Relaxed point defects in LuSc3S8Ag4 (Pm)

Each is one defect in a periodic cell, named by the atoms that it adds and removes. Nearby atoms may have rearranged, and its site needn't be the most stable one. Unless it was free, the lattice is the bulk crystal's, which may come from another functional.

One interstitial Lu atom (Ag16Lu5S32Sc12, charge +2, atomic moments summing to 0.7 μB), loosely relaxed in r2SCAN:
65
Lattice="-0.0029 7.6907 -6.5881 -0.0029 -7.6907 -6.5881 -12.8844 0 -0.0055" pbc="T T T"
Lu -11.081 -0.039 -13.086
Ag -7.593 0.32 -12.823
S -2.744 0.103 -11.688
S -5.919 -1.921 -11.199
S -9.291 0.038 -11.077
S -5.881 1.92 -11.137
Ag -1.422 -1.353 -10.022
Lu -1.496 1.916 -9.957
Sc -4.707 -0.065 -9.903
Sc -8.159 -1.921 -9.837
Ag -11.126 2.063 -9.803
Sc -8.053 1.922 -9.74
Ag -11.62 -2.518 -9.593
S -6.914 -3.859 -8.588
S -3.589 -1.984 -8.541
S -6.892 -0.044 -8.499
S -3.646 1.916 -8.524
S -6.887 3.884 -8.499
S -0.586 0.086 -8.061
S -0.584 3.748 -8.061
S -9.892 -5.784 -7.862
S -0.522 -3.822 -7.922
S -9.904 -1.944 -7.906
S -9.915 5.771 -7.912
S -9.797 1.921 -7.782
Ag -5.765 1.914 -7.097
Ag -5.544 -2.292 -6.991
Ag -5.539 6.072 -7.012
Ag -5.186 -5.809 -6.871
Sc -1.749 -5.766 -6.755
Sc -1.781 -1.88 -6.666
Sc -1.778 5.726 -6.665
Lu -11.126 -0.016 -6.604
Sc -1.851 1.921 -6.596
Lu -11.128 3.852 -6.592
Lu -11.078 -3.835 -6.513
Ag -7.601 -4.279 -6.258
Ag -7.419 -0.225 -6.078
Ag -7.429 4.041 -6.078
S -12.469 -1.913 -5.281
S -2.954 -0.029 -5.332
S -12.486 1.914 -5.289
S -2.954 3.871 -5.332
S -12.476 5.743 -5.269
S -12.473 -5.778 -5.226
S -2.735 -3.949 -5.093
S -5.918 -1.933 -4.602
S -5.935 1.918 -4.648
S -9.277 -3.872 -4.501
S -9.343 -0.005 -4.538
S -9.345 3.857 -4.532
Ag -1.172 0.397 -3.669
Ag -1.164 3.454 -3.677
Ag -1.383 -2.494 -3.438
Sc -4.698 0.009 -3.377
Sc -4.701 3.823 -3.375
Sc -4.698 -3.793 -3.319
Sc -8.139 1.928 -3.295
Sc -8.155 -1.915 -3.238
Ag -11.581 -1.269 -3.041
Ag -11.593 1.937 -3.004
S -3.537 1.916 -2.054
S -3.573 -1.875 -1.962
S -6.908 0.018 -1.994
S -0.515 -0.029 -1.33

One interstitial Sc atom (Ag16Lu4S32Sc13, charge +3), loosely relaxed in r2SCAN:
65
Lattice="-0.0029 7.6907 -6.5881 -0.0029 -7.6907 -6.5881 -12.8844 0 -0.0055" pbc="T T T"
Lu -11.095 -0.023 -13.051
Ag -7.613 0.3 -12.819
S -2.724 0.139 -11.661
S -5.919 -1.915 -11.205
S -9.294 0.036 -11.059
S -5.873 1.918 -11.145
Ag -1.389 -1.327 -10.015
Sc -1.508 1.912 -10.001
Sc -4.722 -0.074 -9.904
Sc -8.163 -1.928 -9.819
Ag -11.141 2.059 -9.775
Sc -8.046 1.919 -9.748
Ag -11.585 -2.513 -9.623
S -6.913 -3.873 -8.579
S -3.574 -1.991 -8.562
S -3.583 1.914 -8.575
S -6.877 -0.046 -8.491
S -6.872 3.881 -8.491
S -0.59 0.13 -8.083
S -0.59 3.705 -8.082
S -0.537 -3.829 -7.9
S -9.922 -1.966 -7.885
S -9.93 5.793 -7.896
S -9.926 -5.782 -7.848
S -9.78 1.922 -7.776
Ag -5.694 1.914 -7.114
Ag -5.551 -2.25 -7.021
Ag -5.535 6.053 -7.025
Ag -5.24 -5.795 -6.903
Sc -1.803 -5.765 -6.797
Sc -1.779 -1.868 -6.685
Sc -1.778 5.718 -6.683
Lu -11.114 -0.008 -6.604
Sc -1.838 1.923 -6.558
Lu -11.119 3.847 -6.598
Lu -11.098 -3.854 -6.472
Ag -7.621 -4.231 -6.247
Ag -7.412 -0.192 -6.068
Ag -7.417 4.014 -6.069
S -12.489 -1.891 -5.289
S -2.952 -0.022 -5.342
S -12.486 1.917 -5.291
S -2.954 3.868 -5.345
S -12.492 5.723 -5.281
S -12.531 -5.781 -5.16
S -2.713 -3.988 -5.065
S -5.948 1.914 -4.658
S -5.917 -1.944 -4.615
S -9.285 -3.873 -4.478
S -9.342 -0.013 -4.53
S -9.342 3.861 -4.528
Ag -1.16 0.371 -3.662
Ag -1.16 3.473 -3.669
Ag -1.358 -2.52 -3.428
Sc -4.72 0.003 -3.387
Sc -4.722 3.821 -3.386
Sc -4.716 -3.788 -3.319
Sc -8.158 1.926 -3.289
Sc -8.155 -1.914 -3.223
Ag -11.545 -1.275 -3.069
Ag -11.6 1.928 -3.011
S -3.547 1.913 -2.059
S -3.564 -1.873 -1.981
S -6.906 0.025 -1.985
S -0.53 -0.018 -1.305

One interstitial Sc atom (Ag16Lu4S32Sc13, charge +2, atomic moments summing to 0.7 μB), relaxed in r2SCAN:
65
Lattice="-0.0029 7.6907 -6.5881 -0.0029 -7.6907 -6.5881 -12.8844 0 -0.0055" pbc="T T T"
Lu -11.097 -0.016 -13.065
Ag -7.601 0.311 -12.823
S -2.752 0.103 -11.683
S -5.915 -1.93 -11.195
S -9.294 0.027 -11.071
S -5.894 1.917 -11.146
Ag -1.405 -1.336 -10.04
Sc -1.563 1.914 -10.009
Sc -4.706 -0.065 -9.909
Sc -8.161 -1.926 -9.823
Sc -8.071 1.918 -9.757
Ag -11.213 2.113 -9.7
Ag -11.622 -2.524 -9.588
S -6.907 -3.87 -8.585
S -3.586 -1.987 -8.552
S -3.631 1.913 -8.552
S -6.885 -0.042 -8.503
S -6.88 3.878 -8.506
S -0.578 0.094 -8.092
S -0.572 3.737 -8.091
S -9.912 -5.779 -7.859
S -0.528 -3.829 -7.905
S -9.92 -1.959 -7.885
S -9.926 5.782 -7.892
S -9.772 1.921 -7.774
Ag -5.749 1.916 -7.1
Ag -5.538 -2.3 -6.994
Ag -5.522 6.08 -7.007
Ag -5.195 -5.804 -6.884
Sc -1.74 -5.767 -6.689
Sc -1.776 -1.868 -6.682
Sc -1.829 1.92 -6.656
Sc -1.773 5.715 -6.68
Lu -11.128 -0.001 -6.615
Lu -11.126 3.834 -6.596
Lu -11.102 -3.856 -6.479
Ag -7.612 -4.262 -6.254
Ag -7.418 -0.229 -6.084
Ag -7.428 4.055 -6.087
S -2.943 3.852 -5.351
S -12.468 -1.894 -5.284
S -2.943 -0.009 -5.349
S -12.49 1.914 -5.301
S -12.471 5.729 -5.276
S -12.497 -5.784 -5.154
S -2.743 -3.953 -5.088
S -5.913 -1.927 -4.602
S -5.939 1.916 -4.649
S -9.284 -3.865 -4.49
S -9.341 -0.011 -4.54
S -9.34 3.859 -4.531
Ag -1.166 0.385 -3.665
Ag -1.164 3.462 -3.67
Ag -1.368 -2.515 -3.455
Sc -4.686 0.023 -3.38
Sc -4.69 3.805 -3.378
Sc -4.697 -3.798 -3.324
Sc -8.145 1.925 -3.291
Sc -8.154 -1.913 -3.229
Ag -11.579 -1.267 -3.034
Ag -11.605 1.935 -3.013
S -3.569 -1.875 -1.974
S -6.9 0.023 -1.992
S -3.517 1.915 -2.046
S -0.52 -0.022 -1.314

S in place of one Ag atom (Ag15Lu4S33Sc12, charge +3), loosely relaxed in r2SCAN:
64
Lattice="-0.0029 7.6907 -6.5881 -0.0029 -7.6907 -6.5881 -12.8844 0 -0.0055" pbc="T T T"
Ag -7.334 -0.165 -12.747
S -2.923 0.032 -11.896
S -5.879 1.929 -11.297
S -5.908 -1.943 -11.229
S -9.213 -0.048 -11.172
Sc -8.08 1.934 -10.056
Sc -4.729 0.005 -9.965
Sc -8.112 -1.962 -9.865
Ag -1.513 -0.204 -9.945
S -12.287 1.934 -9.734
Ag -12.04 -1.882 -9.343
S -3.482 1.895 -8.667
S -6.86 -3.841 -8.551
S -3.52 -1.874 -8.64
S -6.948 0.047 -8.599
S -10.5 1.867 -8.597
S -6.915 3.787 -8.605
S -9.917 -5.795 -7.952
S -9.957 -1.864 -7.994
S -9.951 5.64 -8.001
S -0.491 -3.903 -7.836
S -0.552 -0.1 -7.762
S -0.596 3.927 -7.812
Ag -5.454 -5.787 -7.136
Ag -5.47 5.435 -7.053
Ag -5.377 -1.502 -7.025
Ag -5.104 1.962 -6.872
Sc -1.905 -5.751 -6.69
Lu -10.971 -3.804 -6.592
Sc -1.811 -1.994 -6.593
Sc -1.791 1.948 -6.615
Lu -10.891 7.592 -6.575
Lu -11.102 -0.06 -6.471
Lu -11.194 3.865 -6.474
Sc -1.782 5.766 -6.523
Ag -7.543 0.337 -6.271
Ag -7.582 3.511 -6.292
Ag -7.238 -3.668 -6.142
S -2.9 -3.889 -5.286
S -2.918 -0.009 -5.315
S -12.447 1.883 -5.254
S -12.162 -5.811 -5.163
S -12.441 -1.99 -5.223
S -2.869 3.827 -5.234
S -12.421 5.819 -5.172
S -9.201 -3.793 -4.629
S -5.885 -1.926 -4.637
S -9.253 0.032 -4.57
S -5.916 1.922 -4.588
S -9.278 3.81 -4.588
Ag -0.881 3.624 -3.687
Ag -1.422 -3.048 -3.459
Sc -4.65 -3.862 -3.362
Ag -1.401 0.066 -3.41
Sc -8.095 -1.917 -3.292
Sc -4.695 -0.024 -3.339
Sc -4.651 3.87 -3.34
Sc -8.133 1.941 -3.224
Ag -11.871 -1.629 -2.887
Ag -11.806 1.538 -2.915
S -3.498 1.908 -2.069
S -3.525 -1.923 -2.002
S -6.872 -0.015 -1.962
S -0.452 0.05 -1.164

S in place of one Ag atom (Ag15Lu4S33Sc12, charge +1), loosely relaxed in r2SCAN:
64
Lattice="-0.0029 7.6907 -6.5881 -0.0029 -7.6907 -6.5881 -12.8844 0 -0.0055" pbc="T T T"
Ag -7.342 0.022 -12.778
S -2.923 0.057 -11.874
S -5.878 -1.935 -11.28
S -9.264 0.009 -11.223
S -5.867 1.951 -11.178
Ag -1.194 0.351 -10.198
Sc -8.135 -1.96 -9.977
Sc -4.729 -0.06 -9.98
Sc -4.545 -3.748 -9.909
Sc -8.14 1.931 -9.904
Ag -11.591 1.924 -9.625
Ag -11.986 -1.572 -9.418
S -6.848 -3.879 -8.67
S -6.956 -0.069 -8.742
S -3.504 -1.847 -8.594
S -6.937 3.895 -8.633
S -9.907 -5.764 -7.966
S -9.961 -1.9 -8.008
S -4.013 1.944 -8.013
S -9.957 5.744 -7.986
S -0.544 -3.819 -7.921
S -0.605 0.055 -7.862
S -9.91 1.916 -7.919
S -0.622 3.801 -7.868
Ag -5.485 5.607 -7.109
Ag -5.334 -5.699 -6.983
Ag -5.312 -1.739 -6.968
Sc -1.803 -5.741 -6.657
S -5.632 1.426 -6.716
Lu -11.089 -3.839 -6.586
Sc -1.767 -1.931 -6.582
Lu -11.145 3.842 -6.563
Sc -1.769 5.81 -6.591
Ag -7.937 -0.626 -6.541
Lu -11.149 0.009 -6.536
Sc -1.762 1.922 -6.425
Ag -7.782 4.002 -6.378
Ag -7.378 -3.724 -6.27
S -12.446 -5.76 -5.287
S -2.929 -3.863 -5.269
S -2.869 3.91 -5.257
S -12.426 -1.95 -5.228
S -2.86 -0.047 -5.23
S -12.412 1.929 -5.151
S -12.43 5.8 -5.239
S -5.682 1.974 -4.691
S -9.227 -3.82 -4.632
S -5.888 -1.881 -4.604
S -9.252 0.024 -4.603
S -9.325 3.801 -4.561
Ag -0.898 -0.138 -3.753
Ag -0.906 3.995 -3.762
Ag -1.186 -4.17 -3.616
Sc -4.722 -3.759 -3.308
Sc -8.131 -1.885 -3.29
Sc -4.567 -0.023 -3.278
Sc -8.174 1.915 -3.268
Ag -11.96 -2.233 -2.819
Ag -11.99 1.93 -2.704
S -3.501 -1.932 -1.987
S -6.853 0.057 -2.021
S -3.502 1.96 -2.037
S -0.548 0.01 -1.329
Lu -11.092 0 -0.015

S in place of one Ag atom (Ag15Lu4S33Sc12, charge +2, atomic moments summing to 0.7 μB), loosely relaxed in r2SCAN:
64
Lattice="-0.0029 7.6907 -6.5881 -0.0029 -7.6907 -6.5881 -12.8844 0 -0.0055" pbc="T T T"
Ag -7.338 0.135 -12.847
S -2.934 0.031 -11.883
S -5.896 -1.999 -11.281
S -9.224 -0.005 -11.243
S -5.881 1.914 -11.166
Ag -1.21 0.35 -10.202
Sc -4.758 -0.132 -10.008
Sc -4.492 -3.766 -9.883
Sc -8.152 -1.959 -9.946
Sc -8.163 1.912 -9.9
Ag -11.613 1.931 -9.603
Ag -11.981 -1.499 -9.407
S -6.829 -3.912 -8.691
S -6.943 -0.094 -8.69
S -6.939 3.924 -8.693
S -3.494 -1.85 -8.591
S -9.961 -1.901 -8.003
S -9.951 5.735 -7.989
S -9.925 -5.774 -7.94
S -0.547 -3.837 -7.917
S -0.601 0.06 -7.861
S -9.895 1.917 -7.913
S -4.034 1.921 -7.877
S -0.601 3.78 -7.863
Ag -5.492 5.71 -7.11
Ag -5.32 -5.571 -6.965
Ag -5.39 -1.836 -7.05
Sc -1.795 -5.775 -6.664
S -5.767 1.875 -6.712
Lu -11.101 -3.834 -6.586
Sc -1.738 -1.947 -6.579
Sc -1.739 5.79 -6.579
Lu -11.093 7.66 -6.578
Ag -7.889 -0.595 -6.482
Lu -11.129 -0.001 -6.531
Lu -11.125 3.842 -6.541
Ag -7.834 4.177 -6.463
Sc -1.682 1.92 -6.362
Ag -7.492 -3.775 -6.336
S -12.446 -5.777 -5.284
S -2.923 -3.877 -5.287
S -12.42 -1.954 -5.218
S -2.85 -0.057 -5.237
S -2.841 3.893 -5.239
S -12.414 5.789 -5.218
S -12.368 1.921 -5.124
S -5.9 -1.873 -4.663
S -5.648 1.91 -4.687
S -9.248 -3.844 -4.63
S -9.283 0.025 -4.585
S -9.286 3.805 -4.576
Ag -0.867 4.026 -3.752
Ag -0.886 -0.171 -3.747
Ag -1.163 -4.168 -3.629
Sc -4.736 -3.748 -3.403
Sc -8.165 -1.882 -3.323
Sc -4.501 -0.104 -3.278
Sc -8.24 1.906 -3.224
Ag -11.961 -2.296 -2.809
Ag -12.013 1.923 -2.677
S -6.833 0.05 -2.08
S -3.502 -2.013 -1.986
S -3.506 1.916 -2.04
S -0.538 -0.021 -1.329

S in place of one Lu atom (Ag16Lu3S33Sc12, charge +1), loosely relaxed in r2SCAN:
64
Lattice="-0.0029 7.6907 -6.5881 -0.0029 -7.6907 -6.5881 -12.8844 0 -0.0055" pbc="T T T"
Ag -7.788 0.018 -12.895
S -2.935 0.005 -11.885
S -5.915 -1.945 -11.122
S -5.918 1.942 -11.12
S -9.268 0 -10.992
Ag -0.874 -0.003 -10.345
Ag -1.265 -3.151 -10.188
Ag -1.3 3.101 -10.158
Sc -4.659 -0.004 -9.87
Sc -8.114 -1.881 -9.756
Sc -8.121 1.893 -9.761
Ag -11.39 -1.759 -9.734
Ag -11.406 1.829 -9.725
S -3.56 -1.948 -8.576
S -3.555 1.938 -8.577
S -6.954 -3.946 -8.532
S -6.959 3.944 -8.522
S -6.858 0.005 -8.449
S -10.252 -6.001 -8.007
S -10.281 6.003 -8.029
S -0.6 -3.861 -7.88
S -0.576 0.005 -7.896
S -0.612 3.856 -7.86
S -9.901 -2.023 -7.834
S -9.897 2.03 -7.84
Ag -5.572 -2.181 -7.104
Ag -5.568 2.169 -7.11
Ag -5.273 -6.097 -6.884
Ag -5.278 6.181 -6.883
Sc -1.858 -5.69 -6.555
Sc -1.791 -1.878 -6.61
Lu -11.106 0.012 -6.597
Sc -1.797 1.88 -6.595
Sc -1.862 5.709 -6.546
Lu -11.211 -3.874 -6.422
Lu -11.217 3.86 -6.426
Ag -7.48 -4.267 -6.157
Ag -7.451 4.257 -6.137
Ag -7.301 -0.001 -6.032
S -2.958 -3.798 -5.283
S -12.443 -1.891 -5.253
S -2.972 3.814 -5.293
S -12.568 5.799 -5.252
S -12.572 -5.801 -5.249
S -2.882 -0.001 -5.247
S -12.455 1.895 -5.229
S -5.876 -1.924 -4.662
S -5.866 1.916 -4.665
S -9.29 0.002 -4.572
S -9.292 -3.848 -4.517
S -9.298 3.853 -4.514
Ag -0.772 -0.007 -3.838
Sc -8.037 -1.886 -3.396
Sc -8.029 1.888 -3.411
Sc -4.666 -3.824 -3.295
Sc -4.615 -0.01 -3.349
Sc -4.657 3.817 -3.294
Ag -12.031 -2.721 -3.001
Ag -11.878 2.823 -3.027
S -3.517 -1.888 -2
S -6.931 0.002 -1.995
S -3.512 1.873 -2.005
S -0.382 0.018 -1.432
S -11.263 0.006 -0.641

S in place of one Lu atom (Ag16Lu3S33Sc12, charge -1), loosely relaxed in r2SCAN:
64
Lattice="-0.0029 7.6907 -6.5881 -0.0029 -7.6907 -6.5881 -12.8844 0 -0.0055" pbc="T T T"
Ag -7.586 0.01 -12.595
S -2.982 0.006 -11.908
S -5.958 -1.907 -11.145
S -5.961 1.909 -11.149
S -9.33 0.001 -10.714
Ag -0.981 -0.031 -10.372
Sc -4.622 0.002 -9.903
Sc -8.128 -1.895 -9.671
Ag -11.426 -1.58 -9.675
Sc -8.134 1.908 -9.679
Ag -11.483 1.59 -9.637
S -3.503 -1.933 -8.636
S -3.504 1.939 -8.639
S -6.898 -3.92 -8.54
S -6.902 3.924 -8.536
S -6.799 0.006 -8.442
S -0.578 -3.851 -7.931
S -0.559 0.006 -7.934
S -0.582 3.861 -7.931
S -9.926 -2.033 -7.791
S -9.919 2.025 -7.797
Ag -5.467 -2.105 -7.123
Ag -5.462 2.117 -7.121
Ag -5.433 -6.048 -6.962
Ag -5.419 6.085 -6.954
Sc -1.781 -5.775 -6.628
Sc -1.765 -1.923 -6.634
Sc -1.769 1.936 -6.634
Sc -1.785 5.792 -6.631
Lu -11.149 0 -6.539
Lu -11.23 3.918 -6.451
Lu -11.234 -3.928 -6.445
Ag -7.486 -4.044 -6.155
Ag -7.465 4.064 -6.144
Ag -7.273 0.008 -6.035
S -3.004 0.004 -5.42
S -2.937 -3.822 -5.316
S -2.941 3.837 -5.32
S -12.525 5.835 -5.254
S -12.526 -5.838 -5.248
S -12.462 -1.92 -5.239
S -12.468 1.921 -5.24
S -5.9 -1.953 -4.682
S -5.897 1.958 -4.681
S -9.275 0.003 -4.596
S -9.31 -3.894 -4.509
S -9.307 3.906 -4.51
Ag -0.923 -4.201 -3.788
Ag -0.931 4.213 -3.784
Ag -1.638 0.002 -3.467
Sc -4.626 -3.855 -3.358
Sc -8.087 -1.926 -3.392
Sc -4.722 0 -3.375
Sc -8.089 1.932 -3.399
Sc -4.618 3.856 -3.355
Ag -12.365 -1.838 -2.774
Ag -12.369 1.846 -2.778
S -3.612 -1.926 -2.029
S -6.949 0.004 -2.011
S -3.61 1.926 -2.024
S -10.101 -1.752 -1.622
S -10.104 1.765 -1.627
S -0.591 0.007 -1.302
S -10.102 0.009 -0.496

S in place of one Lu atom (Ag16Lu3S33Sc12, charge -3), relaxed in r2SCAN:
64
Lattice="-0.0029 7.6907 -6.5881 -0.0029 -7.6907 -6.5881 -12.8844 0 -0.0055" pbc="T T T"
S -2.959 0.019 -11.863
S -5.936 -1.908 -11.11
S -5.891 1.912 -11.13
S -9.135 0.037 -10.921
Ag -0.874 -0.028 -10.43
Ag -11.18 -1.179 -9.923
Sc -4.654 0 -9.866
Sc -8.122 -1.915 -9.707
Sc -8.099 1.908 -9.697
Ag -11.531 1.83 -9.519
S -3.492 -1.937 -8.627
S -3.578 1.946 -8.566
S -6.908 3.928 -8.574
S -6.848 -3.872 -8.54
S -6.812 0 -8.433
S -10.006 -5.528 -8.203
S -0.596 0.03 -7.951
S -0.607 -3.88 -7.884
S -9.944 -1.913 -7.865
S -0.577 3.866 -7.869
S -9.862 1.938 -7.767
Ag -5.489 -2.024 -7.139
Ag -5.434 2.568 -6.954
Ag -5.624 -6.446 -6.909
S -9.844 6.219 -6.921
Ag -5.137 5.986 -6.805
Sc -1.763 -1.92 -6.651
Ag -8.639 -6.848 -6.629
Lu -11.165 -3.906 -6.558
Sc -1.776 1.919 -6.622
Sc -1.76 -5.735 -6.538
Lu -11.174 -0.01 -6.545
Lu -11.104 3.972 -6.491
Sc -1.737 5.771 -6.536
Ag -7.658 4.695 -6.314
Ag -7.328 -4.195 -6.176
Ag -7.206 0.18 -6.028
S -2.919 -3.802 -5.266
S -12.476 -1.934 -5.29
S -2.92 0.013 -5.309
S -3.021 3.791 -5.332
S -12.473 -5.753 -5.168
S -12.442 1.926 -5.241
S -12.709 5.512 -4.966
S -5.87 -1.945 -4.698
S -9.229 -3.939 -4.647
S -9.253 -0.002 -4.626
S -5.917 1.956 -4.609
S -9.213 3.861 -4.513
Ag -0.908 -4.066 -3.731
Ag -1.068 3.596 -3.703
Sc -8.117 -1.962 -3.466
Sc -4.769 0.01 -3.382
Sc -4.626 -3.845 -3.34
Sc -8.184 1.922 -3.28
Sc -4.637 3.843 -3.317
Ag -1.771 0.407 -3.167
Ag -12.556 -1.513 -2.892
Ag -11.999 1.416 -2.863
S -10.274 -2.368 -2.146
S -3.552 -1.896 -2.044
S -6.97 -0.073 -2.032
S -3.687 1.893 -1.891
S -0.465 0.015 -1.086

S in place of one Lu atom (Ag16Lu3S33Sc12, charge -2, atomic moments summing to 0.7 μB), relaxed in r2SCAN:
64
Lattice="-0.0029 7.6907 -6.5881 -0.0029 -7.6907 -6.5881 -12.8844 0 -0.0055" pbc="T T T"
S -2.965 0.027 -11.871
S -5.943 -1.917 -11.103
S -5.898 1.919 -11.137
S -9.129 0.029 -10.914
Ag -0.897 -0.005 -10.422
Ag -11.184 -1.15 -9.904
Sc -4.656 0.002 -9.877
Sc -8.104 -1.909 -9.675
Sc -8.087 1.926 -9.698
Ag -11.584 1.843 -9.494
S -3.489 -1.92 -8.617
S -3.553 1.94 -8.589
S -6.89 3.95 -8.58
S -6.843 -3.888 -8.541
S -6.822 0.013 -8.428
S -10.012 -5.51 -8.25
S -0.585 0.028 -7.954
S -0.595 -3.861 -7.891
S -9.945 -1.915 -7.861
S -0.597 3.872 -7.884
S -9.874 1.979 -7.776
Ag -5.508 -2.04 -7.165
Ag -5.391 2.492 -6.983
Ag -5.624 -6.486 -6.901
S -9.642 6.056 -6.896
Ag -5.113 5.948 -6.782
Ag -8.867 -6.864 -6.616
Sc -1.757 -1.906 -6.642
Lu -11.164 0.006 -6.57
Sc -1.785 1.911 -6.621
Sc -1.76 -5.724 -6.545
Lu -11.169 -3.905 -6.549
Lu -11.201 3.937 -6.455
Sc -1.759 5.782 -6.541
Ag -7.377 -4.248 -6.195
Ag -7.586 4.44 -6.244
Ag -7.196 0.153 -6.013
S -2.912 -3.793 -5.278
S -12.444 -1.924 -5.274
S -2.921 0.015 -5.3
S -3.005 3.797 -5.328
S -12.468 -5.753 -5.175
S -12.453 1.913 -5.239
S -12.681 5.578 -5.003
S -5.846 -1.944 -4.723
S -9.232 -3.927 -4.626
S -9.261 0.002 -4.636
S -5.911 1.973 -4.629
S -9.251 3.879 -4.497
Ag -0.908 -4.059 -3.75
Ag -1.037 3.687 -3.72
Sc -8.059 -1.935 -3.512
Sc -4.608 -3.849 -3.351
Sc -4.776 0.018 -3.383
Sc -8.155 1.91 -3.304
Sc -4.616 3.856 -3.305
Ag -1.801 0.434 -3.144
Ag -12.579 -1.488 -2.896
Ag -12.062 1.486 -2.843
S -10.25 -2.307 -2.11
S -3.558 -1.884 -2.049
S -6.988 -0.064 -2.033
S -3.693 1.897 -1.888
S -0.451 0.019 -1.086

S in place of one Sc atom (Ag16Lu4S33Sc11, charge +1), relaxed in r2SCAN:
64
Lattice="-0.0029 7.6907 -6.5881 -0.0029 -7.6907 -6.5881 -12.8844 0 -0.0055" pbc="T T T"
Lu -11.103 -0.008 -13.164
Ag -7.393 0.02 -12.717
S -2.925 -0.004 -12.097
S -6.044 -1.975 -11.237
S -6.044 1.967 -11.23
S -9.308 0.002 -11.122
Ag -1.313 0.026 -10.258
Sc -8.197 -1.998 -9.919
Sc -8.203 2.007 -9.919
Ag -11.761 -1.602 -9.559
Ag -11.778 1.65 -9.546
S -4.818 0.001 -9.254
S -6.939 -3.819 -8.568
S -3.775 -1.715 -8.575
S -3.768 1.716 -8.579
S -6.944 3.818 -8.564
S -6.774 0.005 -8.427
S -0.624 -3.767 -7.964
S -0.621 3.756 -7.957
S -9.946 -5.753 -7.936
S -9.918 -1.894 -7.94
S -0.563 -0.003 -7.914
S -9.917 1.881 -7.942
S -9.951 5.739 -7.947
Ag -5.072 6.111 -6.856
Ag -5.045 -6.101 -6.842
Ag -5.073 -2.937 -6.79
Ag -5.057 2.949 -6.791
Sc -1.799 -5.807 -6.744
Sc -1.797 5.807 -6.743
Lu -11.138 -3.831 -6.584
Lu -11.131 3.825 -6.586
Sc -1.708 -1.886 -6.526
Lu -11.081 -0.005 -6.522
Sc -1.707 1.88 -6.515
Ag -7.537 -4.325 -6.217
Ag -7.541 4.29 -6.205
Ag -7.224 -0.01 -6.035
S -2.952 -3.85 -5.359
S -2.984 -0.004 -5.356
S -2.944 3.848 -5.357
S -12.488 -5.775 -5.307
S -12.489 5.767 -5.307
S -12.447 -1.931 -5.191
S -12.442 1.923 -5.188
S -5.977 -1.894 -4.663
S -5.977 1.888 -4.672
S -9.355 -3.806 -4.573
S -9.277 0.007 -4.571
S -9.368 3.817 -4.559
Ag -1.037 -0.002 -3.855
Ag -0.983 -4.064 -3.792
Ag -0.948 4.053 -3.806
Sc -4.832 -3.81 -3.469
Sc -4.829 3.801 -3.475
Sc -4.72 -0.006 -3.359
Sc -8.168 -1.909 -3.27
Sc -8.161 1.917 -3.27
Ag -11.999 -2.037 -2.753
Ag -11.983 2.006 -2.751
S -3.544 -1.984 -2.138
S -3.544 1.974 -2.142
S -6.929 -0.001 -1.981
S -0.507 -0.001 -1.446

S in place of one Sc atom (Ag16Lu4S33Sc11, charge +3), relaxed in r2SCAN:
64
Lattice="-0.0029 7.6907 -6.5881 -0.0029 -7.6907 -6.5881 -12.8844 0 -0.0055" pbc="T T T"
Lu -11.079 -0.02 -13.037
Ag -7.422 -0.004 -12.709
S -2.953 0.001 -12.209
S -6.065 -1.984 -11.256
S -6.064 1.962 -11.248
S -9.288 -0.008 -11.037
Ag -1.322 -0.028 -10.344
Sc -8.21 1.99 -9.851
Sc -8.201 -2 -9.845
Ag -11.797 -1.806 -9.47
Ag -11.77 1.826 -9.482
S -4.787 -0.003 -9.282
S -6.877 -3.826 -8.553
S -3.737 -1.716 -8.611
S -3.736 1.712 -8.617
S -6.887 3.817 -8.561
S -6.735 -0.008 -8.422
S -0.549 -3.77 -7.988
S -0.523 -0.001 -7.981
S -0.54 3.753 -7.979
S -9.905 -1.929 -7.865
S -9.897 1.909 -7.862
S -9.911 -5.774 -7.825
S -9.916 5.733 -7.823
Ag -5.027 6.039 -6.857
Ag -5.019 -6.059 -6.847
Sc -1.758 -5.806 -6.809
Ag -5.166 -2.965 -6.81
Ag -5.182 2.947 -6.82
Sc -1.758 5.795 -6.803
Sc -1.712 -1.869 -6.592
Sc -1.715 1.866 -6.583
Lu -11.144 -3.843 -6.506
Lu -11.075 -0.004 -6.516
Lu -11.129 3.808 -6.48
Ag -7.638 -4.416 -6.236
Ag -7.658 4.421 -6.244
Ag -7.22 -0.007 -6.026
S -2.975 -3.861 -5.485
S -2.977 3.856 -5.478
S -2.993 -0.004 -5.428
S -12.567 -5.778 -5.225
S -12.504 -1.913 -5.169
S -12.502 1.889 -5.163
S -12.561 5.756 -5.227
S -5.99 -1.901 -4.656
S -5.984 1.887 -4.658
S -9.353 -3.81 -4.489
S -9.265 -0.004 -4.516
S -9.354 3.801 -4.468
Ag -1.164 -3.922 -3.769
Ag -1.177 -0.015 -3.763
Ag -1.137 3.871 -3.787
Sc -4.806 -3.822 -3.518
Sc -4.806 3.803 -3.516
Sc -4.686 -0.012 -3.411
Sc -8.169 -1.91 -3.221
Sc -8.159 1.891 -3.215
Ag -11.857 -2.021 -2.788
Ag -11.851 2.001 -2.781
S -3.509 -2.002 -2.185
S -3.513 1.973 -2.186
S -6.844 -0.012 -1.946
S -0.402 -0.012 -1.436
